Relaxed structures from a DFT study of an adlayer of atomic Si on Co/Si-terminated CoSi2(110)

They can include metastable forms and reference structures, such as a clean host or a free molecule. Learned potentials proposed many of the starting structures, and made any amorphous part.

A slab (Co30Si81), relaxed in rev-vdW-DF2 with the first 54 atoms held:
111
Lattice="11.3475 0 0 -3.7825 10.6985 0 0 0 25" pbc="T T F"
Co 0 0 6
Si 6.935 0.446 6
Si 9.456 1.337 6
Co 5.043 1.783 6
Si 0.63 2.229 6
Si 3.152 3.12 6
Co -1.261 3.566 6
Si 5.674 4.012 6
Si 8.195 4.904 6
Co 3.783 5.349 6
Si -0.63 5.795 6
Si 1.891 6.687 6
Co -2.522 7.132 6
Si 4.413 7.578 6
Si 6.935 8.47 6
Co 2.522 8.915 6
Si -1.891 9.361 6
Si 0.63 10.253 6
Si 1.261 0.446 7.891
Co 8.195 0.892 7.891
Si 3.783 1.337 7.891
Si 6.304 2.229 7.891
Co 1.891 2.675 7.891
Si 8.826 3.12 7.891
Si 0 4.012 7.891
Co 6.935 4.458 7.891
Si 2.522 4.904 7.891
Si 5.043 5.795 7.891
Co 0.63 6.241 7.891
Si 7.565 6.687 7.891
Si -1.261 7.578 7.891
Co 5.674 8.024 7.891
Si 1.261 8.47 7.891
Si 3.782 9.361 7.891
Co -0.63 9.807 7.891
Si 6.304 10.253 7.891
Co 0 0 9.783
Si 6.935 0.446 9.783
Si 9.456 1.337 9.783
Co 5.043 1.783 9.783
Si 0.63 2.229 9.783
Si 3.152 3.12 9.783
Co -1.261 3.566 9.783
Si 5.674 4.012 9.783
Si 8.195 4.904 9.783
Co 3.783 5.349 9.783
Si -0.63 5.795 9.783
Si 1.891 6.687 9.783
Co -2.522 7.132 9.783
Si 4.413 7.578 9.783
Si 6.935 8.47 9.783
Co 2.522 8.915 9.783
Si -1.891 9.361 9.783
Si 0.63 10.253 9.783
Si 2.5 4.883 11.624
Si 5.069 5.782 11.581
Si 3.783 9.378 11.629
Si 6.28 10.264 11.619
Si 1.246 0.417 11.665
Co 8.176 0.925 11.681
Si 3.828 1.345 11.732
Si 6.276 2.236 11.72
Co 1.909 2.641 11.712
Si 8.873 3.13 11.702
Si -0.014 3.984 11.706
Co 6.976 4.463 11.708
Co 0.581 6.216 11.69
Si 7.608 6.69 11.662
Si -1.29 7.59 11.714
Co 5.698 8.01 11.656
Si 1.263 8.458 11.668
Co -0.624 9.807 11.729
Si 4.331 7.555 13.341
Si 1.916 6.703 13.443
Si 6.974 8.453 13.403
Si 6.949 0.444 13.54
Si 9.457 1.352 13.504
Si 0.618 2.168 13.507
Si 3.194 3.132 13.542
Si 5.655 4.079 13.467
Si 8.256 4.922 13.482
Co 3.797 5.352 13.475
Si -0.606 5.818 13.58
Co 2.545 8.931 13.584
Si -1.922 9.397 13.575
Si 0.657 10.277 13.55
Co 7.489 10.656 13.57
Co -1.221 3.541 13.795
Co -2.507 7.124 13.811
Co 5.112 1.83 13.873
Si 6.145 9.745 15.347
Si 5.028 6.044 15.374
Si 2.753 5.063 15.504
Si 0.762 0.48 15.645
Si 8.369 0.855 15.649
Si 1.616 2.877 15.602
Si 8.333 3.826 15.639
Si 7.101 7.295 15.566
Si 4.027 8.467 15.553
Si 6.004 3.333 15.719
Si 1.056 6.769 15.724
Si 1.695 9.19 15.735
Si -0.587 10.36 15.665
Si -0.221 4.636 15.775
Si 6.037 0.912 15.936
Si 9.133 6.076 15.944
Si 3.821 2.077 15.976
Si 10.169 2.401 15.985
Si -1.864 8.372 15.983
Si 4.419 4.391 17.214
Si 7.581 9.23 17.225

A slab (Co30Si84), relaxed in rev-vdW-DF2 with the first 54 atoms held:
114
Lattice="11.3475 0 0 -3.7825 10.6985 0 0 0 25" pbc="T T F"
Co 0 0 6
Si 6.935 0.446 6
Si 9.456 1.337 6
Co 5.043 1.783 6
Si 0.63 2.229 6
Si 3.152 3.12 6
Co -1.261 3.566 6
Si 5.674 4.012 6
Si 8.195 4.904 6
Co 3.783 5.349 6
Si -0.63 5.795 6
Si 1.891 6.687 6
Co -2.522 7.132 6
Si 4.413 7.578 6
Si 6.935 8.47 6
Co 2.522 8.915 6
Si -1.891 9.361 6
Si 0.63 10.253 6
Si 1.261 0.446 7.891
Co 8.195 0.892 7.891
Si 3.783 1.337 7.891
Si 6.304 2.229 7.891
Co 1.891 2.675 7.891
Si 8.826 3.12 7.891
Si 0 4.012 7.891
Co 6.935 4.458 7.891
Si 2.522 4.904 7.891
Si 5.043 5.795 7.891
Co 0.63 6.241 7.891
Si 7.565 6.687 7.891
Si -1.261 7.578 7.891
Co 5.674 8.024 7.891
Si 1.261 8.47 7.891
Si 3.782 9.361 7.891
Co -0.63 9.807 7.891
Si 6.304 10.253 7.891
Co 0 0 9.783
Si 6.935 0.446 9.783
Si 9.456 1.337 9.783
Co 5.043 1.783 9.783
Si 0.63 2.229 9.783
Si 3.152 3.12 9.783
Co -1.261 3.566 9.783
Si 5.674 4.012 9.783
Si 8.195 4.904 9.783
Co 3.783 5.349 9.783
Si -0.63 5.795 9.783
Si 1.891 6.687 9.783
Co -2.522 7.132 9.783
Si 4.413 7.578 9.783
Si 6.935 8.47 9.783
Co 2.522 8.915 9.783
Si -1.891 9.361 9.783
Si 0.63 10.253 9.783
Si 3.782 1.319 11.639
Si 8.813 3.14 11.64
Si 2.521 4.885 11.639
Si 7.552 6.706 11.64
Si 1.26 8.451 11.639
Si 6.291 10.272 11.64
Si 1.219 0.442 11.698
Co 8.17 0.905 11.693
Si 6.268 2.216 11.697
Co 1.875 2.656 11.693
Si -0.042 4.008 11.698
Co 6.909 4.471 11.693
Si 5.007 5.782 11.697
Co 0.614 6.222 11.693
Si -1.303 7.574 11.698
Co 5.648 8.037 11.693
Si 3.747 9.348 11.698
Co -0.647 9.788 11.694
Si 3.21 3.055 13.449
Si 1.949 6.622 13.45
Si 0.688 10.188 13.45
Si 6.967 0.343 13.542
Si 9.455 1.431 13.45
Si 0.589 2.34 13.544
Si 5.706 3.909 13.542
Si 8.195 4.997 13.45
Si -0.672 5.906 13.544
Si 4.445 7.475 13.542
Si 6.934 8.563 13.451
Si -1.933 9.472 13.544
Co 11.244 0.097 13.647
Co 5.023 1.653 13.641
Co 9.984 3.663 13.647
Co 3.762 5.219 13.641
Co 8.723 7.229 13.647
Co 2.501 8.785 13.641
Si 3.593 1.934 15.616
Si 9.047 2.548 15.62
Si 2.332 5.501 15.618
Si 7.787 6.114 15.62
Si 1.072 9.067 15.617
Si 6.526 9.68 15.62
Si 8.241 0.199 15.671
Si 0.459 0.87 15.741
Si 5.94 1.403 15.735
Si 1.49 3.248 15.674
Si 6.981 3.766 15.67
Si -0.802 4.436 15.742
Si 4.679 4.971 15.735
Si 0.23 6.813 15.673
Si 5.719 7.332 15.67
Si -2.062 8.001 15.742
Si 3.419 8.536 15.736
Si -1.031 10.379 15.674
Si -0.369 2.53 17.32
Si 5.098 3.171 17.317
Si -1.628 6.097 17.322
Si 3.838 6.738 17.32
Si -2.891 9.662 17.32
Si 2.577 10.303 17.319
